Relaxed structures from a DFT study of the reaction Ga (adatom) + Ge (top layer) → Ga (top layer) + Ge (adatom) (an adatom's exchange into the top layer) on clean Ge(001)-2×1

They can include metastable forms and reference structures, such as a clean host or a free molecule. Learned potentials proposed many of the starting structures, and made any amorphous part.

A slab (GaGe112H32, net moment 1 μB), relaxed in r2SCAN+rVV10 with the first 64 atoms held:
145
Lattice="16.001 0 0 0 16.001 0 0 0 25" pbc="T T F"
H 2 0.829 6
H 6 0.829 6
H 10.001 0.829 6
H 14.001 0.829 6
H 2 3.171 6
H 6 3.171 6
H 10.001 3.171 6
H 14.001 3.171 6
H 2 4.829 6
H 6 4.829 6
H 10.001 4.829 6
H 14.001 4.829 6
H 2 7.171 6
H 6 7.171 6
H 10.001 7.171 6
H 14.001 7.171 6
H 2 8.83 6
H 6 8.83 6
H 10.001 8.83 6
H 14.001 8.83 6
H 2 11.172 6
H 6 11.172 6
H 10.001 11.172 6
H 14.001 11.172 6
H 2 12.83 6
H 6 12.83 6
H 10.001 12.83 6
H 14.001 12.83 6
H 2 15.172 6
H 6 15.172 6
H 10.001 15.172 6
H 14.001 15.172 6
Ge 2 2 7
Ge 6 2 7
Ge 10.001 2 7
Ge 14.001 2 7
Ge 2 6 7
Ge 6 6 7
Ge 10.001 6 7
Ge 14.001 6 7
Ge 2 10.001 7
Ge 6 10.001 7
Ge 10.001 10.001 7
Ge 14.001 10.001 7
Ge 2 14.001 7
Ge 6 14.001 7
Ge 10.001 14.001 7
Ge 14.001 14.001 7
Ge 0 2 8.414
Ge 4 2 8.414
Ge 8.001 2 8.414
Ge 12.001 2 8.414
Ge 0 6 8.414
Ge 4 6 8.414
Ge 8.001 6 8.414
Ge 12.001 6 8.414
Ge 0 10.001 8.414
Ge 4 10.001 8.414
Ge 8.001 10.001 8.414
Ge 12.001 10.001 8.414
Ge 0 14.001 8.414
Ge 4 14.001 8.414
Ge 8.001 14.001 8.414
Ge 12.001 14.001 8.414
Ge 4.06 0 9.823
Ge 7.986 0.001 9.823
Ge 12.054 0.002 9.828
Ge 15.983 0 9.825
Ge 4.011 3.996 9.818
Ge 7.956 4.001 9.825
Ge 12.03 3.993 9.815
Ge 15.942 3.999 9.823
Ge 4.056 8.005 9.816
Ge 7.987 8.003 9.819
Ge 12.064 8.006 9.818
Ge 15.987 8.002 9.823
Ge 4.016 11.998 9.831
Ge 7.947 12 9.834
Ge 12.002 12 9.833
Ge 15.932 12 9.825
Ge 1.972 3.999 11.145
Ge 9.999 3.993 11.14
Ge 2.031 8.003 11.143
Ge 10.032 8.039 11.133
Ge 1.964 11.999 11.144
Ge 2.028 15.998 11.143
Ge 10.021 0.003 11.155
Ge 9.967 11.992 11.183
Ge 5.973 3.993 11.309
Ge 13.977 3.997 11.33
Ge 6.019 8.02 11.31
Ge 14.031 8.01 11.325
Ge 5.978 11.989 11.339
Ge 13.963 11.997 11.332
Ge 6.029 15.991 11.328
Ge 14.025 15.996 11.331
Ge 1.994 1.998 12.532
Ge 9.998 2.011 12.548
Ge 2.008 6.002 12.53
Ge 10.098 6.019 12.463
Ge 1.991 9.999 12.538
Ge 1.994 13.999 12.533
Ge 10 14.014 12.548
Ge 9.967 9.992 12.58
Ge 5.965 6.006 12.735
Ge 5.971 1.999 12.779
Ge 14 1.993 12.793
Ge 14.018 6.006 12.777
Ge 6.009 9.991 12.814
Ge 13.975 10.001 12.8
Ge 5.995 13.994 12.795
Ge 13.991 13.998 12.797
Ge 8.132 5.984 13.886
Ge 11.912 1.831 14.138
Ge 3.9 1.866 14.131
Ge 8.056 2.038 14.122
Ge 0.086 2.128 14.131
Ge 0.097 5.874 14.122
Ge 3.918 6.133 14.132
Ge 11.939 6.199 14.117
Ge 3.909 9.867 14.127
Ge 0.072 10.129 14.128
Ge 8.078 13.839 14.137
Ge 0.081 13.868 14.128
Ge 3.905 14.125 14.128
Ge 11.906 14.118 14.145
Ge 11.891 9.852 14.153
Ge 8.09 10.06 14.173
Ge 11.124 4.028 14.826
Ge 3.016 4.001 14.914
Ge 0.985 8.005 14.919
Ge 3.006 11.994 14.915
Ge 10.99 11.986 14.899
Ge 0.983 15.996 14.916
Ge 9.002 15.938 14.962
Ge 8.857 7.947 15.216
Ge 8.72 4.072 15.387
Ge 0.625 4.004 15.739
Ge 3.38 8.003 15.747
Ge 0.617 11.997 15.741
Ge 8.62 11.97 15.741
Ge 3.373 15.994 15.745
Ge 11.378 7.983 15.803
Ge 11.393 15.981 15.777
Ga 7.881 6.129 16.811

A slab (GaGe112H32, net moment 1 μB), relaxed in r2SCAN+rVV10 with the first 64 atoms held:
145
Lattice="16.001 0 0 0 16.001 0 0 0 25" pbc="T T F"
H 2 0.829 6
H 6 0.829 6
H 10.001 0.829 6
H 14.001 0.829 6
H 2 3.171 6
H 6 3.171 6
H 10.001 3.171 6
H 14.001 3.171 6
H 2 4.829 6
H 6 4.829 6
H 10.001 4.829 6
H 14.001 4.829 6
H 2 7.171 6
H 6 7.171 6
H 10.001 7.171 6
H 14.001 7.171 6
H 2 8.83 6
H 6 8.83 6
H 10.001 8.83 6
H 14.001 8.83 6
H 2 11.172 6
H 6 11.172 6
H 10.001 11.172 6
H 14.001 11.172 6
H 2 12.83 6
H 6 12.83 6
H 10.001 12.83 6
H 14.001 12.83 6
H 2 15.172 6
H 6 15.172 6
H 10.001 15.172 6
H 14.001 15.172 6
Ge 2 2 7
Ge 6 2 7
Ge 10.001 2 7
Ge 14.001 2 7
Ge 2 6 7
Ge 6 6 7
Ge 10.001 6 7
Ge 14.001 6 7
Ge 2 10.001 7
Ge 6 10.001 7
Ge 10.001 10.001 7
Ge 14.001 10.001 7
Ge 2 14.001 7
Ge 6 14.001 7
Ge 10.001 14.001 7
Ge 14.001 14.001 7
Ge 0 2 8.414
Ge 4 2 8.414
Ge 8.001 2 8.414
Ge 12.001 2 8.414
Ge 0 6 8.414
Ge 4 6 8.414
Ge 8.001 6 8.414
Ge 12.001 6 8.414
Ge 0 10.001 8.414
Ge 4 10.001 8.414
Ge 8.001 10.001 8.414
Ge 12.001 10.001 8.414
Ge 0 14.001 8.414
Ge 4 14.001 8.414
Ge 8.001 14.001 8.414
Ge 12.001 14.001 8.414
Ge 4.01 -0.001 9.823
Ge 7.937 0 9.823
Ge 12.018 0 9.829
Ge 15.939 0 9.823
Ge 4.047 3.999 9.823
Ge 7.989 4.001 9.825
Ge 12.065 4.003 9.829
Ge 15.987 3.999 9.824
Ge 4.011 8 9.819
Ge 7.937 8.001 9.818
Ge 12.026 8 9.825
Ge 15.941 8.001 9.822
Ge 4.048 12.002 9.823
Ge 7.99 12 9.825
Ge 12.066 11.998 9.829
Ge 15.989 12.002 9.824
Ge 1.968 -0.001 11.144
Ge 9.968 0.001 11.143
Ge 1.97 7.999 11.142
Ge 9.974 8.001 11.13
Ge 2.021 4.007 11.159
Ge 10.033 4.008 11.155
Ge 2.022 11.994 11.159
Ge 10.034 11.996 11.155
Ge 5.969 0 11.324
Ge 13.977 0 11.337
Ge 6.021 3.983 11.309
Ge 14.036 4.002 11.334
Ge 5.97 8.001 11.316
Ge 13.981 8 11.338
Ge 6.022 12.017 11.309
Ge 14.036 11.998 11.334
Ge 2 1.996 12.532
Ge 10.004 2.002 12.536
Ge 2.008 6.012 12.537
Ge 10.009 6.023 12.542
Ge 2.009 9.986 12.535
Ge 10.009 9.98 12.539
Ge 2.001 14.004 12.535
Ge 10.005 14.002 12.539
Ge 5.996 1.996 12.786
Ge 14.017 2.002 12.799
Ge 5.98 5.983 12.752
Ge 14.035 6.001 12.802
Ge 5.979 10.017 12.754
Ge 14.035 9.999 12.803
Ge 5.996 14.005 12.785
Ge 14.017 13.998 12.797
Ge 0.104 1.874 14.142
Ge 8.082 1.863 14.123
Ge 3.914 2.13 14.124
Ge 11.921 2.126 14.127
Ge 3.9 5.907 14.087
Ge 11.931 5.879 14.135
Ge 8.053 6.104 14.089
Ge 8.055 9.896 14.088
Ge 3.898 10.094 14.087
Ge 11.928 10.122 14.132
Ge 3.916 13.872 14.126
Ge 11.924 13.876 14.129
Ge 0.102 14.127 14.144
Ge 8.081 14.136 14.124
Ge 0.12 6.154 14.159
Ge 0.122 9.847 14.157
Ge 3.019 0 14.922
Ge 11.018 0 14.915
Ge 1.022 4.009 14.903
Ge 8.982 3.991 14.905
Ge 1.021 11.992 14.903
Ge 8.984 12.009 14.905
Ge 11.03 8.001 14.957
Ge 3.191 8 15.274
Ge 8.625 -0.001 15.742
Ge 3.41 4.027 15.703
Ge 11.369 4.001 15.731
Ge 8.486 8.001 15.7
Ge 3.408 11.975 15.703
Ge 11.37 12 15.73
Ge 0.63 0 15.754
Ge 0.631 8.001 15.829
Ga 5.631 7.999 15.986

A slab (GaGe112H32, net moment 1 μB), relaxed in r2SCAN+rVV10 with the first 64 atoms held:
145
Lattice="16.001 0 0 0 16.001 0 0 0 25" pbc="T T F"
H 2 0.829 6
H 6 0.829 6
H 10.001 0.829 6
H 14.001 0.829 6
H 2 3.171 6
H 6 3.171 6
H 10.001 3.171 6
H 14.001 3.171 6
H 2 4.829 6
H 6 4.829 6
H 10.001 4.829 6
H 14.001 4.829 6
H 2 7.171 6
H 6 7.171 6
H 10.001 7.171 6
H 14.001 7.171 6
H 2 8.83 6
H 6 8.83 6
H 10.001 8.83 6
H 14.001 8.83 6
H 2 11.172 6
H 6 11.172 6
H 10.001 11.172 6
H 14.001 11.172 6
H 2 12.83 6
H 6 12.83 6
H 10.001 12.83 6
H 14.001 12.83 6
H 2 15.172 6
H 6 15.172 6
H 10.001 15.172 6
H 14.001 15.172 6
Ge 2 2 7
Ge 6 2 7
Ge 10.001 2 7
Ge 14.001 2 7
Ge 2 6 7
Ge 6 6 7
Ge 10.001 6 7
Ge 14.001 6 7
Ge 2 10.001 7
Ge 6 10.001 7
Ge 10.001 10.001 7
Ge 14.001 10.001 7
Ge 2 14.001 7
Ge 6 14.001 7
Ge 10.001 14.001 7
Ge 14.001 14.001 7
Ge 0 2 8.414
Ge 4 2 8.414
Ge 8.001 2 8.414
Ge 12.001 2 8.414
Ge 0 6 8.414
Ge 4 6 8.414
Ge 8.001 6 8.414
Ge 12.001 6 8.414
Ge 0 10.001 8.414
Ge 4 10.001 8.414
Ge 8.001 10.001 8.414
Ge 12.001 10.001 8.414
Ge 0 14.001 8.414
Ge 4 14.001 8.414
Ge 8.001 14.001 8.414
Ge 12.001 14.001 8.414
Ge 4.064 0 9.823
Ge 7.99 0.001 9.822
Ge 12.063 0 9.823
Ge 15.983 0 9.829
Ge 4.011 4 9.825
Ge 7.953 3.999 9.823
Ge 12.013 3.999 9.824
Ge 15.936 4.003 9.829
Ge 4.064 8 9.818
Ge 7.99 8.001 9.819
Ge 12.06 8 9.822
Ge 15.975 8.001 9.825
Ge 4.012 12 9.825
Ge 7.954 12.002 9.823
Ge 12.015 12.002 9.824
Ge 15.937 11.998 9.829
Ge 2.033 -0.001 11.143
Ge 10.033 0.001 11.144
Ge 2.027 8 11.13
Ge 10.03 8.002 11.142
Ge 1.967 4.004 11.155
Ge 9.979 4.007 11.159
Ge 1.968 11.993 11.156
Ge 9.98 11.994 11.158
Ge 6.032 0 11.324
Ge 14.025 0 11.337
Ge 5.979 3.984 11.309
Ge 13.965 4.002 11.334
Ge 6.031 8.001 11.316
Ge 14.021 8 11.338
Ge 5.979 12.018 11.309
Ge 13.966 11.999 11.334
Ge 1.996 1.998 12.539
Ge 10 1.997 12.536
Ge 1.991 6.02 12.538
Ge 9.992 6.014 12.534
Ge 1.991 9.978 12.543
Ge 9.993 9.989 12.536
Ge 1.997 14 12.536
Ge 10 14.004 12.532
Ge 6.005 1.997 12.784
Ge 13.985 2.003 12.798
Ge 6.021 5.984 12.755
Ge 13.966 6.001 12.803
Ge 6.021 10.017 12.752
Ge 13.966 10 12.802
Ge 6.005 14.005 12.785
Ge 13.985 13.999 12.8
Ge 3.92 1.866 14.123
Ge 11.899 1.874 14.144
Ge 0.078 2.126 14.129
Ge 8.084 2.129 14.126
Ge 0.072 5.88 14.131
Ge 8.103 5.908 14.088
Ge 3.945 6.106 14.088
Ge 3.948 9.896 14.09
Ge 0.07 10.122 14.135
Ge 8.102 10.093 14.087
Ge 0.08 13.875 14.127
Ge 8.086 13.871 14.124
Ge 3.919 14.137 14.123
Ge 11.897 14.127 14.142
Ge 11.878 6.154 14.157
Ge 11.88 9.848 14.159
Ge 0.984 0.001 14.915
Ge 8.981 0 14.921
Ge 3.018 3.993 14.904
Ge 10.979 4.009 14.903
Ge 3.019 12.009 14.904
Ge 10.978 11.993 14.903
Ge 0.971 8.001 14.957
Ge 8.809 8.001 15.274
Ge 3.378 0.001 15.741
Ge 0.631 4.002 15.73
Ge 8.592 4.027 15.704
Ge 3.515 8 15.702
Ge 0.632 12 15.731
Ge 8.591 11.974 15.703
Ge 11.369 0 15.754
Ge 11.368 8.001 15.828
Ga 6.365 7.997 15.978

A slab (GaGe112H32, net moment 1 μB), relaxed in r2SCAN+rVV10 with the first 64 atoms held:
145
Lattice="16.001 0 0 0 16.001 0 0 0 25" pbc="T T F"
H 2 0.829 6
H 6 0.829 6
H 10.001 0.829 6
H 14.001 0.829 6
H 2 3.171 6
H 6 3.171 6
H 10.001 3.171 6
H 14.001 3.171 6
H 2 4.829 6
H 6 4.829 6
H 10.001 4.829 6
H 14.001 4.829 6
H 2 7.171 6
H 6 7.171 6
H 10.001 7.171 6
H 14.001 7.171 6
H 2 8.83 6
H 6 8.83 6
H 10.001 8.83 6
H 14.001 8.83 6
H 2 11.172 6
H 6 11.172 6
H 10.001 11.172 6
H 14.001 11.172 6
H 2 12.83 6
H 6 12.83 6
H 10.001 12.83 6
H 14.001 12.83 6
H 2 15.172 6
H 6 15.172 6
H 10.001 15.172 6
H 14.001 15.172 6
Ge 2 2 7
Ge 6 2 7
Ge 10.001 2 7
Ge 14.001 2 7
Ge 2 6 7
Ge 6 6 7
Ge 10.001 6 7
Ge 14.001 6 7
Ge 2 10.001 7
Ge 6 10.001 7
Ge 10.001 10.001 7
Ge 14.001 10.001 7
Ge 2 14.001 7
Ge 6 14.001 7
Ge 10.001 14.001 7
Ge 14.001 14.001 7
Ge 0 2 8.414
Ge 4 2 8.414
Ge 8.001 2 8.414
Ge 12.001 2 8.414
Ge 0 6 8.414
Ge 4 6 8.414
Ge 8.001 6 8.414
Ge 12.001 6 8.414
Ge 0 10.001 8.414
Ge 4 10.001 8.414
Ge 8.001 10.001 8.414
Ge 12.001 10.001 8.414
Ge 0 14.001 8.414
Ge 4 14.001 8.414
Ge 8.001 14.001 8.414
Ge 12.001 14.001 8.414
Ge 4.015 0 9.825
Ge 7.94 -0.001 9.827
Ge 15.937 -0.001 9.824
Ge 4.064 4 9.823
Ge 7.988 4.002 9.827
Ge 12.058 4.003 9.831
Ge 15.987 4 9.825
Ge 4.01 7.998 9.822
Ge 7.943 7.998 9.823
Ge 12.016 7.999 9.824
Ge 15.937 7.999 9.822
Ge 4.058 12.004 9.817
Ge 7.986 12.004 9.823
Ge 12.06 12.001 9.825
Ge 15.989 12.003 9.82
Ge 12.015 15.999 9.827
Ge 1.968 0 11.143
Ge 2.033 4 11.144
Ge 1.966 7.999 11.143
Ge 9.974 7.993 11.147
Ge 2.031 12.001 11.142
Ge 10.027 12.005 11.149
Ge 9.971 -0.001 11.152
Ge 10.025 4.013 11.161
Ge 5.973 0.003 11.332
Ge 6.033 3.999 11.33
Ge 14.03 4 11.33
Ge 5.97 7.996 11.317
Ge 13.974 7.997 11.33
Ge 6.022 12.012 11.313
Ge 14.034 12.006 11.319
Ge 13.971 15.999 11.333
Ge 2.002 2 12.532
Ge 10.004 2.002 12.536
Ge 2.003 5.999 12.534
Ge 1.999 10 12.531
Ge 10.015 9.995 12.513
Ge 2.001 14.001 12.532
Ge 10.027 6.022 12.567
Ge 10.011 13.996 12.554
Ge 6.007 2.002 12.796
Ge 14.004 1.998 12.791
Ge 5.997 6.003 12.787
Ge 14 5.994 12.796
Ge 5.975 10.007 12.752
Ge 14.009 10.01 12.77
Ge 6 14.002 12.789
Ge 14.004 13.996 12.794
Ge 0.09 1.87 14.128
Ge 8.096 1.864 14.134
Ge 3.916 2.132 14.128
Ge 11.917 2.117 14.127
Ge 3.915 5.872 14.129
Ge 11.914 5.886 14.138
Ge 0.087 6.128 14.125
Ge 8.087 6.082 14.134
Ge 0.083 9.871 14.121
Ge 8.061 9.896 14.056
Ge 11.912 10.048 14.063
Ge 3.912 10.133 14.123
Ge 3.914 13.872 14.126
Ge 0.09 14.129 14.128
Ge 8.085 14.131 14.134
Ge 11.927 13.868 14.159
Ge 3.016 0.002 14.913
Ge 0.988 4.001 14.913
Ge 9.031 3.975 14.929
Ge 3.016 8.003 14.912
Ge 0.987 11.997 14.911
Ge 8.974 11.991 14.881
Ge 11.015 15.993 14.925
Ge 11.394 7.993 15.293
Ge 8.666 8.034 15.577
Ge 0.626 -0.001 15.741
Ge 3.379 4.001 15.742
Ge 11.411 3.997 15.73
Ge 0.622 8.001 15.736
Ge 11.359 11.906 15.678
Ge 3.379 12.001 15.739
Ge 8.624 15.996 15.749
Ga 10.302 9.267 17.206

A slab (GaGe112H32, net moment 1 μB), relaxed in r2SCAN+rVV10 with the first 64 atoms held:
145
Lattice="16.001 0 0 0 16.001 0 0 0 25" pbc="T T F"
H 2 0.829 6
H 6 0.829 6
H 10.001 0.829 6
H 14.001 0.829 6
H 2 3.171 6
H 6 3.171 6
H 10.001 3.171 6
H 14.001 3.171 6
H 2 4.829 6
H 6 4.829 6
H 10.001 4.829 6
H 14.001 4.829 6
H 2 7.171 6
H 6 7.171 6
H 10.001 7.171 6
H 14.001 7.171 6
H 2 8.83 6
H 6 8.83 6
H 10.001 8.83 6
H 14.001 8.83 6
H 2 11.172 6
H 6 11.172 6
H 10.001 11.172 6
H 14.001 11.172 6
H 2 12.83 6
H 6 12.83 6
H 10.001 12.83 6
H 14.001 12.83 6
H 2 15.172 6
H 6 15.172 6
H 10.001 15.172 6
H 14.001 15.172 6
Ge 2 2 7
Ge 6 2 7
Ge 10.001 2 7
Ge 14.001 2 7
Ge 2 6 7
Ge 6 6 7
Ge 10.001 6 7
Ge 14.001 6 7
Ge 2 10.001 7
Ge 6 10.001 7
Ge 10.001 10.001 7
Ge 14.001 10.001 7
Ge 2 14.001 7
Ge 6 14.001 7
Ge 10.001 14.001 7
Ge 14.001 14.001 7
Ge 0 2 8.414
Ge 4 2 8.414
Ge 8.001 2 8.414
Ge 12.001 2 8.414
Ge 0 6 8.414
Ge 4 6 8.414
Ge 8.001 6 8.414
Ge 12.001 6 8.414
Ge 0 10.001 8.414
Ge 4 10.001 8.414
Ge 8.001 10.001 8.414
Ge 12.001 10.001 8.414
Ge 0 14.001 8.414
Ge 4 14.001 8.414
Ge 8.001 14.001 8.414
Ge 12.001 14.001 8.414
Ge 4.015 0.001 9.823
Ge 7.942 -0.001 9.828
Ge 12.013 0 9.824
Ge 15.941 0.002 9.82
Ge 4.065 4 9.823
Ge 7.987 4.001 9.825
Ge 12.063 4 9.824
Ge 15.987 4.001 9.826
Ge 4.014 7.999 9.823
Ge 7.943 8.002 9.828
Ge 12.012 8 9.825
Ge 15.942 7.999 9.82
Ge 4.064 12.001 9.823
Ge 7.983 12.001 9.824
Ge 12.054 12 9.823
Ge 15.99 12.001 9.823
Ge 1.969 0.001 11.143
Ge 2.033 4.002 11.143
Ge 10.032 4.001 11.145
Ge 1.969 8.001 11.144
Ge 2.033 12.002 11.144
Ge 10.025 12.002 11.148
Ge 9.975 8.003 11.157
Ge 9.975 15.999 11.156
Ge 5.971 0 11.327
Ge 13.973 0.009 11.319
Ge 6.03 4 11.331
Ge 14.028 4 11.332
Ge 5.971 8.001 11.327
Ge 13.973 7.992 11.32
Ge 6.027 12.001 11.331
Ge 14.026 12.001 11.317
Ge 1.999 2.001 12.532
Ge 9.996 2.004 12.536
Ge 1.999 6.001 12.535
Ge 9.995 5.997 12.539
Ge 1.999 10.001 12.533
Ge 9.965 10.014 12.54
Ge 1.999 14.003 12.534
Ge 9.966 13.988 12.541
Ge 5.998 2 12.791
Ge 13.997 2 12.795
Ge 5.997 6.001 12.789
Ge 13.997 6.001 12.793
Ge 6 9.996 12.789
Ge 14.018 9.996 12.768
Ge 6 14.006 12.787
Ge 14.018 14.005 12.767
Ge 0.086 1.869 14.127
Ge 8.083 1.874 14.133
Ge 3.911 2.129 14.128
Ge 11.907 2.139 14.133
Ge 3.912 5.872 14.129
Ge 11.909 5.861 14.134
Ge 0.085 6.128 14.128
Ge 8.081 6.124 14.134
Ge 0.087 9.867 14.129
Ge 8.088 9.913 14.115
Ge 3.913 10.13 14.124
Ge 11.92 10.059 14.08
Ge 3.915 13.871 14.124
Ge 11.922 13.943 14.081
Ge 0.087 14.13 14.129
Ge 8.088 14.085 14.114
Ge 10.972 0.028 14.916
Ge 0.985 3.998 14.914
Ge 8.985 3.999 14.924
Ge 3.013 8.002 14.914
Ge 10.973 7.972 14.917
Ge 0.983 11.998 14.914
Ge 3.013 15.999 14.913
Ge 8.609 12 15.303
Ge 11.329 12.001 15.482
Ge 0.621 0 15.743
Ge 3.375 4 15.741
Ge 0.621 7.997 15.744
Ge 8.589 8.024 15.713
Ge 3.376 12.001 15.738
Ge 8.588 15.974 15.712
Ge 11.378 4 15.752
Ga 9.809 12.036 17.574

A slab (GaGe112H32, net moment 1 μB), relaxed in r2SCAN+rVV10 with the first 64 atoms held:
145
Lattice="16.001 0 0 0 16.001 0 0 0 25" pbc="T T F"
H 2 0.829 6
H 6 0.829 6
H 10.001 0.829 6
H 14.001 0.829 6
H 2 3.171 6
H 6 3.171 6
H 10.001 3.171 6
H 14.001 3.171 6
H 2 4.829 6
H 6 4.829 6
H 10.001 4.829 6
H 14.001 4.829 6
H 2 7.171 6
H 6 7.171 6
H 10.001 7.171 6
H 14.001 7.171 6
H 2 8.83 6
H 6 8.83 6
H 10.001 8.83 6
H 14.001 8.83 6
H 2 11.172 6
H 6 11.172 6
H 10.001 11.172 6
H 14.001 11.172 6
H 2 12.83 6
H 6 12.83 6
H 10.001 12.83 6
H 14.001 12.83 6
H 2 15.172 6
H 6 15.172 6
H 10.001 15.172 6
H 14.001 15.172 6
Ge 2 2 7
Ge 6 2 7
Ge 10.001 2 7
Ge 14.001 2 7
Ge 2 6 7
Ge 6 6 7
Ge 10.001 6 7
Ge 14.001 6 7
Ge 2 10.001 7
Ge 6 10.001 7
Ge 10.001 10.001 7
Ge 14.001 10.001 7
Ge 2 14.001 7
Ge 6 14.001 7
Ge 10.001 14.001 7
Ge 14.001 14.001 7
Ge 0 2 8.414
Ge 4 2 8.414
Ge 8.001 2 8.414
Ge 12.001 2 8.414
Ge 0 6 8.414
Ge 4 6 8.414
Ge 8.001 6 8.414
Ge 12.001 6 8.414
Ge 0 10.001 8.414
Ge 4 10.001 8.414
Ge 8.001 10.001 8.414
Ge 12.001 10.001 8.414
Ge 0 14.001 8.414
Ge 4 14.001 8.414
Ge 8.001 14.001 8.414
Ge 12.001 14.001 8.414
Ge 4.013 -0.001 9.825
Ge 7.944 0.003 9.832
Ge 12.012 0.001 9.827
Ge 15.935 0.001 9.824
Ge 4.064 3.998 9.821
Ge 7.986 3.999 9.825
Ge 12.06 3.997 9.822
Ge 15.992 3.998 9.821
Ge 4.012 8.003 9.82
Ge 7.941 8.001 9.824
Ge 12.016 8.004 9.822
Ge 15.944 8.004 9.816
Ge 4.065 12 9.824
Ge 7.986 11.999 9.827
Ge 12.06 11.998 9.828
Ge 15.986 12.002 9.825
Ge 1.965 0 11.144
Ge 2.035 4.001 11.143
Ge 10.03 3.989 11.146
Ge 1.969 8.002 11.142
Ge 9.974 8.005 11.146
Ge 2.032 12.004 11.143
Ge 9.977 0.01 11.162
Ge 10.028 11.997 11.154
Ge 5.97 -0.001 11.33
Ge 13.966 0.004 11.332
Ge 6.027 3.995 11.328
Ge 14.033 3.995 11.316
Ge 5.967 8.006 11.319
Ge 13.979 8.013 11.313
Ge 6.03 11.998 11.334
Ge 14.029 12.007 11.331
Ge 1.995 2.001 12.532
Ge 2.003 6.002 12.533
Ge 9.998 5.994 12.506
Ge 1.998 10.003 12.529
Ge 1.997 14.002 12.536
Ge 9.997 14 12.537
Ge 9.977 2.018 12.571
Ge 9.987 9.992 12.556
Ge 14.028 6.006 12.748
Ge 5.997 1.994 12.796
Ge 13.996 2.007 12.796
Ge 5.988 6.009 12.766
Ge 5.994 9.995 12.797
Ge 14.005 10.005 12.787
Ge 5.997 13.999 12.79
Ge 13.994 14.006 12.794
Ge 8.093 6.033 14.045
Ge 0.083 1.87 14.13
Ge 8.084 1.872 14.132
Ge 3.908 2.129 14.125
Ge 3.918 5.87 14.124
Ge 11.946 5.89 14.055
Ge 0.087 6.129 14.121
Ge 0.088 9.871 14.125
Ge 3.906 10.129 14.127
Ge 11.92 10.143 14.13
Ge 3.911 13.871 14.13
Ge 11.905 13.878 14.133
Ge 0.081 14.131 14.129
Ge 8.084 14.115 14.126
Ge 11.908 2.111 14.153
Ge 8.071 9.87 14.166
Ge 3.009 0 14.915
Ge 0.984 4 14.913
Ge 3.011 7.997 14.911
Ge 11.051 7.994 14.867
Ge 0.984 12.002 14.914
Ge 8.989 11.995 14.929
Ge 10.974 15.994 14.929
Ge 8.624 3.98 15.27
Ge 11.328 4.062 15.62
Ge 0.618 -0.001 15.743
Ge 3.378 4.001 15.739
Ge 8.665 7.889 15.653
Ge 0.618 7.999 15.739
Ge 3.375 12 15.742
Ge 11.381 12.006 15.749
Ge 8.593 15.993 15.73
Ga 9.593 5.372 17.16
